Computed properties of Na3K3Zn2NiO6 (P31m)

This crystal was modelled from NaLiZnO2 (P3m1; itself a constructed crystal) by replacing 33.3% of the Zn by Ni in an ordered pattern, then replacing Li by K.

Structure relaxed by r2SCAN in the program VASP. Relaxed separately: PBEsol (VASP) and the machine-learned potential PET-OMat-S.

Computing times, on virtual CPUs of a shared Intel Xeon server
Method | k-points | One run
r2SCAN (VASP) | 7×7×6 | not given
PBEsol (VASP) | 7×7×6 | not given
HSE06 (VASP) | 4×4×3 | not given
PET-OMat-S | n/a | under 1 s on 1 CPU
PBEsol+DMFT (w2dynamics) | 6×6×4 | 12 min on 8 CPUs
One run is the wall time to compute the 15-atom cell from scratch, at fixed geometry with those k-points, plus any analysis of its bands, orbitals and charges, which differs between methods. DMFT's k-points and times are for primitive cells, which can have fewer atoms, and one run covers its bands and all the iterations of its loop.

An atom moved by 1.9 Å as the cell relaxed, so its bonds may not be those that it was built with. The cell's proportions changed by 61% as it relaxed. A machine-learned potential finds that this structure, once disturbed, distorts and gains at least 299 meV per atom. The density of states is a broadened average over interpolated bands, and can be 20% or more from the value at the Fermi level itself. The spins were started parallel, and another order may lie lower. A review of the runs doubts the density of states, as the average over energy may be far from the value at the Fermi level itself, and can even change the other way.

Trigonal, P31m (No. 157), with a = 5.931 Å, c = 9.962 Å
K 3c (0, 0.3167, 0.698)
O 3c (0, 0.3208, 0.290), 1a (0, 0, 0.536), 2b (1/3, 2/3, 0.575)
Na 3c (0, 0.6545, 0.173)
Ni 1a (0, 0, 0.368)
Zn 2b (1/3, 2/3, 0.395)

Property | r2SCAN | PBEsol | PET-OMat-S
Formation energy (eV/atom) | −1.051 | −0.912 | n/a
Spin moment per atom (μB) | 0.21 | 0.19 | n/a
Volume per atom (Å³) | 20.23 | 19.84 | 22.08
Density of states within 0.4 eV of E_F (states/eV per atom) | 0.28 | 0.36 | n/a

It has no band gap in r2SCAN. Dynamical mean-field theory (PBEsol+DMFT in w2dynamics; U = 8.9 eV and J = 0.93 eV on Ni d; a static U of 8 eV on O p) describes the paramagnet at 600 K. Such results depend on U and J, and some true Mott insulators stay metals. The paramagnet is a bad metal, in which d electrons of Ni scatter too strongly to form quasiparticles, so it has no mass enhancement. It has unscreened d moments of up to 1.9 μB.

At 0 K, PET-OMat-S finds it unstable, with imaginary vibration at the zone centre (down to 110i cm⁻¹).